Relaxed surfaces of La21Te8As16 (P-3m1)

Miller indices refer to the conventional cell with roughly a = 8.7 Å, c = 22.0 Å. A slab's termination, or an adsorbate's site, needn't be the most stable one. Unless it was free, the lattice is the bulk crystal's, which may come from another functional.

A (10-12) slab (32 As, 42 La and 16 Te atoms), relaxed in r2SCAN+rVV10 with the first 45 atoms held:
90
Lattice="8.8312 0 0 0 26.5963 0 0 0 25.2203" pbc="T T F"
La 0 0.103 11.048
La 4.416 0.103 11.048
As 2.211 2.279 11.018
As 6.621 2.279 11.018
La 0 4.464 11.001
La 4.416 4.464 10.998
As 2.195 6.634 10.956
As 6.636 6.634 10.956
La 0 8.832 10.952
La 4.416 8.826 10.978
Te 2.187 11.126 11.022
Te 6.644 11.126 11.022
La 4.416 13.401 11.048
Te 2.187 15.676 11.074
Te 6.644 15.676 11.074
La 0 17.97 11.144
La 4.416 17.975 11.118
As 2.195 20.168 11.14
As 6.636 20.168 11.14
La 0 22.337 11.095
La 4.416 22.338 11.098
As 2.211 24.523 11.078
As 6.621 24.523 11.078
As 0 0.077 14.15
As 4.416 0.074 14.144
La 2.206 2.267 14.126
La 6.625 2.267 14.126
As 0 4.416 14.08
As 4.416 4.422 14.103
La 2.229 6.648 14.077
La 6.602 6.648 14.077
Te 0 8.948 14.12
Te 4.416 8.88 14.103
Te 4.416 13.455 14.232
La 2.21 20.136 14.226
La 6.621 20.136 14.226
As 0 22.33 14.209
As 4.416 22.327 14.203
La 2.208 24.5 14.176
La 6.623 24.5 14.176
Te 0 13.523 14.25
La 2.187 15.755 14.276
La 6.644 15.755 14.276
As 0 17.982 14.25
As 4.416 17.988 14.273
Te 0 10.057 5.746
As 4.416 8.761 7.848
Te 4.416 13.159 7.775
As 4.416 4.446 7.945
As 0 4.477 7.92
La 2.332 10.873 7.875
La 6.499 10.873 7.875
Te 4.416 18.11 7.934
As 0 0.161 7.998
As 4.416 0.166 7.989
La 2.201 2.231 8.025
La 6.63 2.231 8.025
La 2.249 6.503 7.963
La 6.582 6.503 7.963
As 0 8.747 7.983
Te 0 18.1 7.956
La 2.205 20.286 8.099
La 6.626 20.286 8.099
As 0 22.491 8.051
As 4.416 22.488 8.058
La 2.21 24.548 8.078
La 6.621 24.548 8.078
La 0 0.051 17.148
La 4.416 0.053 17.147
La 0 4.328 17.107
La 4.416 4.366 17.126
As 2.225 2.265 17.176
As 6.606 2.265 17.176
La 0 9.259 17.242
La 0 22.326 17.2
La 4.416 22.323 17.199
As 2.207 24.54 17.23
As 6.624 24.54 17.23
Te 2.156 6.692 17.339
Te 6.675 6.692 17.339
La 0 13.688 17.338
As 2.239 15.837 17.338
As 6.592 15.837 17.338
La 0 17.989 17.255
La 4.416 17.982 17.253
As 2.2 20.196 17.284
As 6.631 20.196 17.284
La 4.416 13.585 17.359
Te 2.156 11.405 17.906
Te 6.675 11.405 17.906

A (0001) slab (32 As, 42 La and 16 Te atoms), relaxed in r2SCAN+rVV10:
90
Lattice="8.8312 0 0 0 15.296 0 0 0 37.3977" pbc="T T F"
La 0 0.011 8.126
Te 2.209 1.276 9.643
Te 6.622 1.276 9.643
Te 0 12.766 9.634
Te 0 5.039 9.744
Te 4.416 5.022 9.733
Te 2.185 8.959 9.728
Te 6.646 8.959 9.728
Te 4.416 12.83 9.768
La 2.215 6.386 11.521
La 6.616 6.386 11.521
La 4.416 10.203 11.533
La 0 10.139 11.603
La 0 2.608 11.678
La 4.416 2.61 11.657
La 2.246 13.995 11.677
La 6.585 13.995 11.677
As 0 0.006 13.416
As 4.416 0.023 13.398
As 2.216 3.809 13.405
As 6.615 3.809 13.405
As 0 7.642 13.415
As 4.416 7.652 13.416
As 2.196 11.485 13.414
As 6.635 11.485 13.414
La 2.211 8.912 15.14
La 6.621 8.912 15.14
La 2.206 1.284 15.178
La 6.625 1.284 15.178
La 0 5.116 15.155
La 4.416 5.119 15.153
La 0 12.74 15.169
La 4.416 12.734 15.178
As 0 2.553 16.939
As 4.416 2.553 16.939
As 2.207 6.369 16.931
As 6.624 6.369 16.931
As 0 10.196 16.939
As 4.416 10.198 16.933
As 2.211 14.025 16.94
As 6.62 14.025 16.94
La 0 0.004 18.705
La 4.416 0.003 18.706
La 2.208 3.824 18.699
La 6.623 3.824 18.699
La 0 7.645 18.691
La 4.416 7.644 18.693
La 2.208 11.472 18.699
La 6.623 11.472 18.699
As 2.209 1.279 20.467
As 6.623 1.279 20.467
As 0 5.095 20.459
As 4.416 5.095 20.459
As 2.204 8.919 20.457
As 6.627 8.919 20.457
As 0 12.746 20.465
As 4.416 12.748 20.459
La 0 2.529 22.245
La 4.416 2.532 22.243
La 2.209 6.364 22.219
La 6.622 6.364 22.219
La 0 10.21 22.22
La 4.416 10.204 22.229
La 2.205 14.032 22.258
La 6.626 14.032 22.258
As 4.416 0.006 23.982
As 2.199 3.839 23.993
As 6.632 3.839 23.993
As 0 7.625 24
As 4.416 7.642 23.982
As 2.219 11.459 23.983
As 6.612 11.459 23.983
As 0 15.292 23.981
La 0 5.038 25.74
La 4.416 5.04 25.72
La 2.17 8.949 25.721
La 6.661 8.949 25.721
La 4.416 12.805 25.795
La 2.2 1.262 25.877
La 6.631 1.262 25.877
La 0 12.741 25.864
Te 0 10.114 27.63
Te 0 2.626 27.665
Te 4.416 2.609 27.654
Te 2.231 13.985 27.67
Te 6.6 13.985 27.67
Te 2.206 6.372 27.755
Te 6.625 6.372 27.755
Te 4.416 10.178 27.763
La 4.416 7.637 29.272

A (21-31) slab (64 As, 84 La and 32 Te atoms), relaxed in r2SCAN+rVV10 with the first 70 atoms held:
180
Lattice="23.365 0 0 8.3447 21.9489 0 0 0 28.1049" pbc="T T F"
La 5.841 9.452 11.896
La 17.524 9.452 11.896
La 21.696 20.426 11.896
As 8.345 7.647 12.143
As 20.025 7.641 12.144
Te 12.509 18.506 12.104
Te 24.223 18.502 12.131
La 15.036 16.552 12.335
La 10.85 5.814 12.386
La 22.53 5.815 12.383
La 26.703 16.54 12.352
As 1.659 4.016 12.644
As 13.351 4.035 12.635
As 5.827 14.696 12.59
As 17.529 14.694 12.607
La 4.164 2.166 12.849
La 8.345 12.896 12.84
La 20.029 12.899 12.839
La 15.879 2.162 12.877
Te 6.692 0.212 13.08
Te 18.358 0.275 13.107
As 10.845 11.072 13.083
As 22.532 11.071 13.087
La 13.351 9.261 13.329
La 25.034 9.261 13.329
As 4.171 7.451 13.572
As 15.858 7.451 13.575
Te 8.345 18.248 13.551
Te 20.011 18.31 13.578
La 6.674 5.624 13.82
La 18.358 5.626 13.818
La 10.824 16.36 13.782
La 22.539 16.356 13.809
As 13.351 14.487 14.023
As 25.044 14.507 14.014
As 9.174 3.829 14.051
As 20.876 3.827 14.068
La 11.667 1.97 14.323
La 23.365 1.983 14.306
La 15.853 12.708 14.273
La 27.538 12.708 14.275
Te 2.48 0.02 14.527
As 6.678 10.882 14.514
As 18.358 10.876 14.516
Te 14.194 0.017 14.554
La 9.179 9.071 14.762
La 20.862 9.071 14.762
La 13.351 20.045 14.762
As 11.68 7.26 15.01
As 23.365 7.266 15.008
Te 15.879 18.122 14.997
Te 27.529 18.125 14.97
La 14.185 5.434 15.249
La 6.692 16.172 15.201
La 18.358 16.159 15.217
La 2.506 5.434 15.251
As 16.679 3.635 15.509
As 5.007 3.654 15.5
As 9.184 14.313 15.473
As 20.847 14.315 15.456
La 7.534 1.782 15.742
La 19.185 1.785 15.715
La 11.684 12.518 15.704
La 23.365 12.516 15.705
As 25.865 10.691 15.949
Te 30.057 21.781 15.946
As 14.187 10.691 15.952
Te 18.358 21.843 15.973
La 5.007 8.881 16.195
La 16.689 8.881 16.195
Te 13.26 17.375 6.739
Te 24.975 17.433 6.762
La 27.604 16.626 7.995
La 15.95 16.675 8.036
As 6.677 14.83 8.32
As 18.43 14.96 8.44
La 9.179 13.189 8.685
La 20.855 13.277 8.741
As 23.383 11.445 8.948
As 11.631 11.481 8.927
Te 9.218 18.536 8.88
La 25.794 9.63 9.24
La 14.071 9.701 9.226
Te 21.045 18.862 9.246
As 4.973 7.919 9.445
As 16.547 7.971 9.43
La 11.924 16.898 9.398
La 23.526 16.954 9.429
Te 3.599 2.572 9.628
La 7.422 6.13 9.737
La 18.968 6.219 9.718
La 24.041 3.266 9.876
As 9.904 4.359 9.913
As 21.391 4.543 9.888
As 14.327 15.006 9.872
As 26.036 15.056 9.889
La 5.056 13.186 10.103
La 16.8 13.248 10.128
Te 14.83 0.82 10.198
La 12.327 2.63 10.157
As 7.591 11.431 10.338
As 19.298 11.397 10.307
Te 16.589 18.539 10.394
Te 28.396 18.579 10.393
La 10.076 9.661 10.605
La 21.781 9.651 10.592
La 7.547 16.382 10.633
La 19.222 16.765 10.744
As 24.284 7.707 10.771
As 12.537 7.822 10.793
La 3.463 5.947 11.005
La 15.033 6.088 11.079
As 10.095 14.854 11.071
As 21.764 14.898 11.074
La 7.73 19.932 11.084
Te 22.661 0.973 11.333
As 17.483 4.283 11.295
La 12.578 13.062 11.338
La 24.224 13.072 11.32
As 6.014 4.254 11.369
La 8.338 2.462 11.482
La 19.887 2.529 11.463
Te 10.763 0.405 11.614
As 15.006 11.195 11.619
As 26.689 11.192 11.633
As 19.153 7.042 16.52
As 7.493 7.061 16.52
Te 11.648 17.957 16.509
La 25.874 15.822 16.554
La 14.168 15.852 16.561
Te 23.392 17.812 16.579
La 9.974 5.267 16.701
La 21.643 5.298 16.708
As 16.485 14.08 16.754
As 28.39 14.075 16.803
As 12.484 3.425 16.905
As 24.117 3.414 16.886
La 7.462 12.239 17.014
La 14.976 1.62 17.134
La 19.106 12.429 17.141
La 3.304 1.704 17.158
As 9.991 10.479 17.326
As 21.626 10.519 17.329
La 12.467 8.638 17.497
La 24.103 8.681 17.497
Te 25.846 21.49 17.517
Te 14.073 21.596 17.547
La 28.599 19.637 17.607
As 3.252 6.847 17.833
As 14.968 6.803 17.836
La 10.139 15.71 17.941
La 5.739 5.082 17.971
La 17.411 5.053 17.986
La 21.969 15.526 18.023
Te 7.38 17.397 18.126
As 24.428 13.838 18.2
As 12.521 14.027 18.203
As 8.193 3.239 18.304
As 19.948 3.162 18.388
La 15.094 12.213 18.357
La 26.878 12.172 18.355
Te 18.968 15.544 18.55
La 10.695 1.493 18.577
La 22.438 1.546 18.588
As 5.965 10.337 18.665
As 17.555 10.389 18.655
La 8.454 8.628 18.876
La 20.064 8.7 18.863
As 10.899 6.75 19.144
As 22.531 6.78 19.144
La 13.28 4.958 19.339
La 24.935 5.033 19.336
As 15.878 3.168 19.648
As 4.125 3.262 19.677
La 18.362 1.286 19.883
La 6.714 1.391 19.953
Te 13.835 1.699 20.317
Te 2.087 1.756 20.311
Te 29.198 21.358 20.274
Te 9.321 0.418 21.091

A (10-11) slab (32 As, 42 La and 16 Te atoms), relaxed in r2SCAN+rVV10 with the first 52 atoms held:
90
Lattice="8.8312 0 0 4.4156 23.0627 0 0 0 31.9467" pbc="T T F"
La 4.416 13.569 12.044
La 8.831 13.567 12.017
La 2.206 2.272 12.102
La 6.625 2.272 12.102
As 2.195 11.452 12.617
As 6.636 11.452 12.617
As 4.416 0.205 12.709
As 8.831 0.217 12.729
La 4.416 9.375 13.246
La 8.831 9.376 13.249
La 6.644 21.132 13.338
La 11.018 21.132 13.338
As 2.211 7.277 13.858
As 6.621 7.277 13.858
Te 4.416 18.907 13.92
Te 8.831 18.976 13.919
La 4.416 5.191 14.478
La 8.831 5.191 14.478
Te 4.416 14.468 15.036
Te 8.831 14.538 15.035
As 2.211 3.105 15.097
As 6.621 3.105 15.097
La 6.602 12.313 15.617
La 11.06 12.313 15.617
La 4.416 1.007 15.709
La 8.831 1.005 15.706
As 4.416 10.176 16.246
As 8.831 10.165 16.226
As 6.61 21.992 16.338
As 11.052 21.992 16.338
La 2.206 8.109 16.853
La 6.625 8.109 16.853
La 4.416 19.878 16.938
La 8.831 19.876 16.911
As 4.416 6.003 17.465
As 8.831 6.007 17.47
Te 6.602 17.651 17.493
Te 11.06 17.651 17.493
La 2.208 3.923 18.085
La 6.623 3.923 18.085
La 8.831 15.454 18.085
As 4.416 1.838 18.7
As 8.831 1.843 18.705
Te 6.602 13.258 18.677
Te 11.06 13.258 18.677
La 4.416 11.031 19.233
La 8.831 11.032 19.259
La 6.625 22.799 19.317
La 11.037 22.799 19.317
As 2.221 8.916 19.832
As 6.61 8.916 19.832
As 4.416 20.732 19.924
Te 8.831 13.178 6.619
Te 4.416 16.812 7.703
La 6.493 14.593 8.401
La 11.169 14.593 8.401
As 4.416 12.59 9.03
As 8.831 12.621 9.159
La 2.247 10.481 9.788
La 6.584 10.481 9.788
La 8.831 22.118 9.958
Te 6.482 20.385 10.116
Te 11.18 20.385 10.116
As 4.416 8.477 10.314
As 8.831 8.499 10.286
La 4.416 18.046 10.775
La 2.196 6.403 11
La 6.635 6.403 11
Te 6.673 15.785 11.267
Te 10.989 15.785 11.267
As 4.416 4.315 11.454
As 8.831 4.348 11.485
As 8.831 20.722 19.96
La 4.416 6.828 20.359
La 8.831 6.836 20.363
La 6.634 18.564 20.659
La 11.029 18.564 20.659
As 2.204 4.841 20.988
As 6.627 4.841 20.988
Te 8.831 16.316 21.077
La 4.416 2.721 21.575
La 8.831 2.73 21.556
Te 4.416 16.471 21.678
As 2.237 0.759 22.198
As 6.594 0.759 22.198
La 4.416 21.794 22.748
La 8.831 21.603 22.814
As 6.503 19.804 23.459
As 11.159 19.804 23.459
La 4.416 18.064 24.222

A (10-13) slab (32 As, 42 La and 16 Te atoms), relaxed in r2SCAN+rVV10 with the first 39 atoms held:
90
Lattice="8.8312 0 0 4.4156 31.62 0 0 0 28.2957" pbc="T T F"
As 4.416 3.857 11.865
As 8.831 3.858 11.888
La 4.416 21.611 12.085
La 8.831 21.6 12.109
La 2.206 5.973 12.268
La 6.625 5.973 12.268
Te 6.602 23.846 12.607
Te 11.06 23.846 12.607
As 4.416 8.127 12.685
As 8.831 8.125 12.679
La 2.208 10.26 13.083
La 6.623 10.26 13.083
La 8.831 26.07 13.083
As 4.416 12.396 13.487
As 8.831 12.394 13.48
Te 6.602 28.295 13.558
Te 11.06 28.295 13.558
La 2.21 14.548 13.897
La 6.621 14.548 13.897
La 4.416 30.53 14.08
La 8.831 30.541 14.056
As 4.416 16.663 14.277
As 8.831 16.664 14.3
As 2.195 1.066 14.512
As 6.636 1.066 14.512
La 6.644 18.852 14.715
La 11.018 18.852 14.715
La 4.416 3.201 14.9
La 8.831 3.201 14.897
Te 8.831 21.035 15.182
Te 4.416 21.098 15.213
As 2.211 5.347 15.313
As 6.621 5.347 15.313
La 4.416 7.486 15.714
La 8.831 7.486 15.714
As 2.211 9.625 16.115
As 6.621 9.625 16.115
Te 8.831 25.494 16.215
Te 4.416 25.556 16.245
La 8.831 0.357 7.997
Te 2.202 2.362 8.151
Te 6.63 2.362 8.151
La 4.416 4.652 8.97
La 8.831 4.657 9.002
As 2.22 6.602 9.246
As 6.611 6.602 9.246
La 4.416 8.81 9.769
La 8.831 8.813 9.766
As 2.207 10.83 10.061
As 6.624 10.83 10.061
La 4.416 13.034 10.563
La 8.831 13.034 10.56
Te 4.416 31.068 10.792
As 2.207 15.093 10.87
As 6.624 15.093 10.87
Te 8.831 31.193 10.881
La 4.416 17.295 11.37
La 8.831 17.293 11.374
La 2.255 1.71 11.539
La 6.576 1.71 11.539
As 6.621 19.409 11.631
As 11.041 19.409 11.631
La 4.416 11.779 16.524
La 8.831 11.779 16.522
La 6.591 27.686 16.66
La 11.071 27.686 16.66
As 2.207 13.849 16.934
As 6.624 13.849 16.934
As 4.416 29.971 16.992
As 8.831 29.976 17.053
La 2.211 0.426 17.458
La 6.62 0.426 17.458
La 4.416 16.08 17.463
La 8.831 16.076 17.478
As 4.416 2.565 17.84
Te 6.624 18.244 17.809
Te 11.039 18.244 17.809
As 8.831 2.565 17.866
La 2.207 4.708 18.252
La 6.624 4.708 18.252
As 4.416 6.77 18.672
As 8.831 6.771 18.664
La 2.208 8.942 19.044
La 6.623 8.942 19.044
As 4.416 10.945 19.471
As 8.831 10.945 19.469
La 2.208 13.108 19.889
La 6.623 13.108 19.889
Te 4.416 15.18 20.544
Te 8.831 15.175 20.557

A (21-31) slab (64 As, 84 La and 32 Te atoms), relaxed in r2SCAN+rVV10 with the first 70 atoms held:
180
Lattice="23.365 0 0 8.3447 21.9489 0 0 0 28.1049" pbc="T T F"
La 5.841 9.452 11.896
La 17.524 9.452 11.896
La 21.696 20.426 11.896
As 8.345 7.647 12.143
As 20.025 7.641 12.144
Te 12.509 18.506 12.104
Te 24.223 18.502 12.131
La 15.036 16.552 12.335
La 10.85 5.814 12.386
La 22.53 5.815 12.383
La 26.703 16.54 12.352
As 1.659 4.016 12.644
As 13.351 4.035 12.635
As 5.827 14.696 12.59
As 17.529 14.694 12.607
La 4.164 2.166 12.849
La 8.345 12.896 12.84
La 20.029 12.899 12.839
La 15.879 2.162 12.877
Te 6.692 0.212 13.08
Te 18.358 0.275 13.107
As 10.845 11.072 13.083
As 22.532 11.071 13.087
La 13.351 9.261 13.329
La 25.034 9.261 13.329
As 4.171 7.451 13.572
As 15.858 7.451 13.575
Te 8.345 18.248 13.551
Te 20.011 18.31 13.578
La 6.674 5.624 13.82
La 18.358 5.626 13.818
La 10.824 16.36 13.782
La 22.539 16.356 13.809
As 13.351 14.487 14.023
As 25.044 14.507 14.014
As 9.174 3.829 14.051
As 20.876 3.827 14.068
La 11.667 1.97 14.323
La 23.365 1.983 14.306
La 15.853 12.708 14.273
La 27.538 12.708 14.275
Te 2.48 0.02 14.527
As 6.678 10.882 14.514
As 18.358 10.876 14.516
Te 14.194 0.017 14.554
La 9.179 9.071 14.762
La 20.862 9.071 14.762
La 13.351 20.045 14.762
As 11.68 7.26 15.01
As 23.365 7.266 15.008
Te 15.879 18.122 14.997
Te 27.529 18.125 14.97
La 14.185 5.434 15.249
La 6.692 16.172 15.201
La 18.358 16.159 15.217
La 2.506 5.434 15.251
As 16.679 3.635 15.509
As 5.007 3.654 15.5
As 9.184 14.313 15.473
As 20.847 14.315 15.456
La 7.534 1.782 15.742
La 19.185 1.785 15.715
La 11.684 12.518 15.704
La 23.365 12.516 15.705
As 25.865 10.691 15.949
Te 30.057 21.781 15.946
As 14.187 10.691 15.952
Te 18.358 21.843 15.973
La 5.007 8.881 16.195
La 16.689 8.881 16.195
Te 24.897 17.45 6.777
La 27.515 16.545 7.974
Te 19.814 1.063 8.406
As 6.694 14.988 8.437
As 14.636 4.219 8.519
La 16.772 2.48 8.743
La 9.13 13.267 8.724
Te 9.166 18.738 8.8
As 11.641 11.571 8.946
La 14.105 9.695 9.222
Te 16.344 16.516 9.25
La 30.067 20.729 9.218
La 26.084 9.502 9.258
Te 20.841 18.742 9.28
As 4.984 7.878 9.428
As 16.652 8.075 9.415
La 23.454 16.907 9.448
Te 3.461 2.823 9.46
La 11.658 16.985 9.597
La 19.015 6.205 9.692
La 7.473 6.051 9.758
As 14.175 15.125 9.751
La 12.539 2.824 9.946
As 9.888 4.406 9.902
As 21.509 4.623 9.905
As 25.931 14.969 9.876
La 23.867 2.867 10.027
La 5.098 13.242 10.14
La 16.798 13.254 10.141
Te 14.949 0.546 10.186
As 7.583 11.445 10.308
As 19.226 11.5 10.349
Te 28.219 18.565 10.309
La 10.086 9.656 10.581
As 24.206 7.943 10.674
La 21.565 9.668 10.696
La 15.014 5.995 10.847
As 12.536 7.895 10.773
La 7.529 16.707 10.811
La 19.353 16.637 10.949
La 3.433 5.845 10.972
As 10.108 14.987 11.033
As 17.574 4.127 11.183
As 21.768 14.967 11.21
La 20.04 2.366 11.415
As 6.016 4.21 11.392
La 12.542 13.04 11.366
Te 10.897 0.462 11.544
La 8.425 2.45 11.506
La 24.218 13.196 11.544
Te 22.751 0.375 11.596
As 26.65 11.225 11.577
As 15.056 11.335 11.602
As 19.155 7.034 16.462
As 7.489 7.082 16.503
Te 11.729 17.94 16.469
La 14.141 15.867 16.591
La 10.003 5.315 16.664
La 21.624 5.256 16.678
Te 23.084 17.731 16.698
As 24.095 3.446 16.808
As 16.66 14.145 16.817
La 25.813 16.023 16.802
As 12.458 3.433 16.898
As 28.355 14.164 16.959
La 3.29 1.621 17.148
La 14.955 1.658 17.149
La 19.153 12.237 17.053
La 7.5 12.298 17.193
As 21.682 10.477 17.301
As 9.986 10.525 17.413
Te 14.029 21.633 17.392
La 24.13 8.624 17.491
Te 25.75 21.587 17.529
La 12.543 8.712 17.737
La 28.34 19.648 17.744
As 14.997 6.771 17.836
La 5.921 5.029 17.916
As 3.326 6.684 17.906
Te 7.604 17.781 17.928
La 17.409 5.057 17.982
La 21.803 15.362 18.042
La 10.059 15.696 17.988
As 8.322 3.279 18.217
As 24.281 13.838 18.205
As 12.571 14.011 18.238
La 10.671 1.662 18.435
As 19.928 3.198 18.384
La 26.781 12.108 18.361
Te 18.409 15.287 18.479
La 22.447 1.485 18.588
La 15.054 11.966 18.578
As 5.831 10.299 18.689
As 17.679 10.3 18.66
La 20.09 8.624 18.847
La 8.412 8.565 18.895
As 22.506 6.78 19.131
As 10.794 6.717 19.18
La 24.789 4.985 19.307
La 13.254 5.017 19.36
La 6.052 15.56 19.404
Te 26.907 17.414 19.476
As 8.443 13.903 19.604
As 15.813 3.173 19.685
La 10.931 12.148 19.819
La 18.354 1.351 19.907
As 13.153 10.454 20.028
Te 1.972 1.936 20.073
Te 13.689 1.755 20.283
Te 29.118 21.41 20.341

A (11-21) slab (48 As, 63 La and 24 Te atoms), relaxed in r2SCAN+rVV10 with the first 65 atoms held:
135
Lattice="15.296 0 0 7.648 22.2012 0 0 0 30.0471" pbc="T T F"
Te 1.287 0.525 12.147
As 5.095 11.511 12.145
As 12.747 11.505 12.144
Te 8.935 0.517 12.188
La 14.009 2.394 12.526
La 10.195 13.254 12.499
La 17.845 13.252 12.499
La 6.361 2.385 12.568
As 7.648 14.95 12.843
As 15.281 14.968 12.847
As 3.816 4.163 12.894
As 11.464 4.157 12.919
La 12.747 16.728 13.204
La 20.37 16.738 13.206
La 8.922 5.874 13.252
La 16.57 5.873 13.256
As 6.372 7.616 13.611
As 14.02 7.617 13.605
Te 17.845 18.542 13.572
Te 10.222 18.606 13.585
La 3.824 9.344 13.958
La 11.472 9.344 13.958
La 7.648 20.445 13.958
Te 5.099 0.146 14.345
Te 12.723 0.082 14.332
As 8.924 11.071 14.312
As 16.572 11.072 14.306
La 2.574 1.95 14.711
La 10.197 1.96 14.713
La 6.374 12.815 14.661
La 14.022 12.814 14.665
As 11.48 14.531 14.998
As 19.128 14.526 15.023
As 7.663 3.721 15.07
As 15.296 3.738 15.074
La 16.583 16.303 15.349
La 5.099 5.437 15.418
La 12.749 5.435 15.418
La 8.935 16.295 15.391
Te 14.009 18.171 15.729
As 2.553 7.178 15.772
As 10.197 7.184 15.773
Te 6.361 18.163 15.77
La 7.648 8.905 16.122
La 15.296 8.905 16.122
As 5.099 10.627 16.471
As 12.743 10.632 16.473
Te 8.935 21.84 16.516
Te 16.583 21.848 16.475
La 10.197 12.373 16.826
La 17.843 12.375 16.826
La 6.361 1.515 16.854
La 14.009 1.507 16.895
As 3.816 3.279 17.246
As 11.464 3.284 17.221
As 7.633 14.089 17.174
As 15.296 14.072 17.171
La 20.395 15.85 17.531
La 12.722 15.86 17.534
La 8.922 4.995 17.583
La 16.57 4.996 17.58
As 6.372 6.739 17.933
As 14.02 6.738 17.938
Te 10.197 17.664 17.9
Te 17.87 17.728 17.913
Te 1.762 3.938 7.324
Te 8.662 1.416 7.753
La 13.799 3.787 8.307
La 6.255 3.2 8.361
As 3.754 5.09 8.585
As 11.283 5.141 8.716
As 7.448 15.955 8.787
Te 17.648 19.157 8.753
La 8.801 6.792 9.13
La 16.44 6.774 9.105
La 20.413 17.527 9.076
As 6.274 8.429 9.406
As 14.022 8.389 9.379
Te 12.964 1.257 9.694
La 15.446 21.183 9.704
La 11.471 10.197 9.831
Te 4.998 0.915 9.942
La 3.811 10.231 9.856
As 9.083 11.79 10.107
As 16.614 11.924 10.136
La 10.211 2.822 10.248
La 6.56 13.749 10.348
La 2.479 2.9 10.414
La 14.047 13.671 10.542
As 7.58 4.553 10.631
As 15.243 4.628 10.794
As 19.195 15.456 10.754
As 11.646 15.278 10.896
La 9.069 16.968 10.931
Te 13.962 18.824 11.034
La 5.077 6.364 11.128
La 12.683 6.385 11.123
La 16.691 17.222 11.082
As 17.833 8.048 11.41
As 10.148 8.052 11.427
Te 21.829 19.056 11.374
La 7.63 9.835 11.747
La 15.287 9.805 11.747
La 15.068 19.48 18.227
La 3.84 8.447 18.305
La 11.492 8.444 18.335
As 8.989 10.148 18.706
As 16.578 10.24 18.75
La 2.568 1.052 18.87
La 9.992 1.372 18.945
La 13.921 11.904 18.879
La 6.48 11.865 18.958
Te 12.82 21.636 19.092
As 19.245 13.58 19.244
As 7.613 2.903 19.268
As 11.456 13.629 19.298
As 15.283 2.793 19.425
La 5.07 4.628 19.543
La 12.635 4.603 19.595
La 8.907 15.377 19.611
La 16.666 15.367 19.669
As 2.542 6.248 19.954
As 10.224 6.273 19.984
Te 13.192 1.318 20.141
Te 14.197 17.194 20.138
La 15.31 8.066 20.242
La 7.72 8.027 20.258
Te 6.233 17.048 20.332
As 5.251 9.714 20.678
As 12.905 9.809 20.671
La 18.203 11.395 20.974
La 10.354 11.6 20.971
As 7.837 13.175 21.357
La 5.306 14.565 21.764
Te 17.465 14.036 22.564
